Relaxed crystal structures

Ge6Sb3As (R3m), relaxed in HSE06+D3:
{"group": "R3m", "cell": {"a": 4.035, "c": 52.33}, "sites": [["Sb", "3a", 0, 0, 0], ["Ge", "3a", 0, 0, 0.6897], ["Ge", "3a", 0, 0, 0.7361], ["Ge", "3a", 0, 0, 0.4175], ["Ge", "3a", 0, 0, 0.464], ["Sb", "3a", 0, 0, 0.1538], ["Sb", "3a", 0, 0, 0.8692], ["Ge", "3a", 0, 0, 0.559], ["Ge", "3a", 0, 0, 0.6053], ["As", "3a", 0, 0, 0.2906]]}

Ge6Sb3As (Pm), relaxed in HSE06+D3:
{"group": "Pm", "cell": {"a": 5.456, "b": 3.987, "c": 12.086, "beta": 104.56}, "sites": [["Ge", "1a", 0, 0, 0], ["Ge", "1b", 0.2491, 0.5, 0.0001], ["Ge", "1b", 0.5926, 0.5, 0.1711], ["Ge", "1a", 0.8493, 0, 0.1718], ["Ge", "1b", 0.3967, 0.5, 0.8275], ["Ge", "1a", 0.6546, 0, 0.8285], ["Sb", "1a", 0.1552, 0, 0.3788], ["Sb", "1b", 0.5151, 0.5, 0.377], ["As", "1a", 0.7407, 0, 0.6409], ["Sb", "1b", 0.0559, 0.5, 0.6286]]}

Bi6Sb3As (R3m), relaxed in HSE06+D3:
{"group": "R3m", "cell": {"a": 4.345, "c": 55.77}, "sites": [["Bi", "3a", 0, 0, 0], ["Sb", "3a", 0, 0, 0.6943], ["Bi", "3a", 0, 0, 0.4007], ["Sb", "3a", 0, 0, 0.0949], ["Bi", "3a", 0, 0, 0.8016], ["Sb", "3a", 0, 0, 0.4958], ["Bi", "3a", 0, 0, 0.2023], ["As", "3a", 0, 0, 0.8923], ["Bi", "3a", 0, 0, 0.5953], ["Bi", "3a", 0, 0, 0.2914]]}

BiSb3As6 (R3m), relaxed in HSE06+D3:
{"group": "R3m", "cell": {"a": 3.964, "c": 52.134}, "sites": [["Sb", "3a", 0, 0, 0], ["As", "3a", 0, 0, 0.6936], ["Sb", "3a", 0, 0, 0.4007], ["As", "3a", 0, 0, 0.0943], ["Sb", "3a", 0, 0, 0.8015], ["As", "3a", 0, 0, 0.495], ["Bi", "3a", 0, 0, 0.2065], ["As", "3a", 0, 0, 0.9022], ["As", "3a", 0, 0, 0.6046], ["As", "3a", 0, 0, 0.2939]]}

Si6Sb3As (Pm), relaxed in HSE06+D3:
{"group": "Pm", "cell": {"a": 5.283, "b": 3.878, "c": 11.87, "beta": 104.26}, "sites": [["Si", "1a", 0, 0, 0], ["Si", "1b", 0.2444, 0.5, 0.0012], ["Si", "1b", 0.5891, 0.5, 0.1651], ["Si", "1a", 0.838, 0, 0.1645], ["Si", "1b", 0.4048, 0.5, 0.8361], ["Si", "1a", 0.6551, 0, 0.8348], ["Sb", "1a", 0.1387, 0, 0.372], ["Sb", "1b", 0.5169, 0.5, 0.3718], ["As", "1a", 0.7356, 0, 0.6478], ["Sb", "1b", 0.0676, 0.5, 0.6363]]}

Ge6Sb3As (Pm), relaxed in r2SCAN+rVV10:
{"group": "Pm", "cell": {"a": 5.547, "b": 4.015, "c": 12.385, "beta": 104.55}, "sites": [["Ge", "1a", 0, 0, 0], ["Ge", "1b", 0.2485, 0.5, 0.0004], ["Ge", "1b", 0.5912, 0.5, 0.1675], ["Ge", "1a", 0.8455, 0, 0.1677], ["Ge", "1b", 0.3997, 0.5, 0.8318], ["Ge", "1a", 0.6556, 0, 0.8323], ["Sb", "1a", 0.1526, 0, 0.3709], ["Sb", "1b", 0.5108, 0.5, 0.37], ["As", "1a", 0.7446, 0, 0.6483], ["Sb", "1b", 0.0585, 0.5, 0.6366]]}

ScSb3Te6 (C2/m), relaxed in HSE06+D3:
{"group": "C2/m", "cell": {"a": 7.204, "b": 12.495, "c": 13.57, "beta": 100.29}, "sites": [["Sc", "4g", 0, 0.3337, 0], ["Te", "4i", 0.7073, 0, 0.1197], ["Te", "8j", 0.7078, 0.3326, 0.1205], ["Sb", "4i", 0.4265, 0, 0.2711], ["Sb", "8j", 0.4216, 0.3314, 0.2705], ["Te", "4i", 0.1343, 0, 0.399], ["Te", "8j", 0.1326, 0.3332, 0.3964]]}

Si6Sb3As (R3m), relaxed in HSE06+D3:
{"group": "R3m", "cell": {"a": 3.866, "c": 55.832}, "sites": [["Sb", "3a", 0, 0, 0], ["Si", "3a", 0, 0, 0.6886], ["Si", "3a", 0, 0, 0.7301], ["Si", "3a", 0, 0, 0.4101], ["Si", "3a", 0, 0, 0.4516], ["Sb", "3a", 0, 0, 0.1402], ["Sb", "3a", 0, 0, 0.8661], ["Si", "3a", 0, 0, 0.5545], ["Si", "3a", 0, 0, 0.5957], ["As", "3a", 0, 0, 0.2801]]}
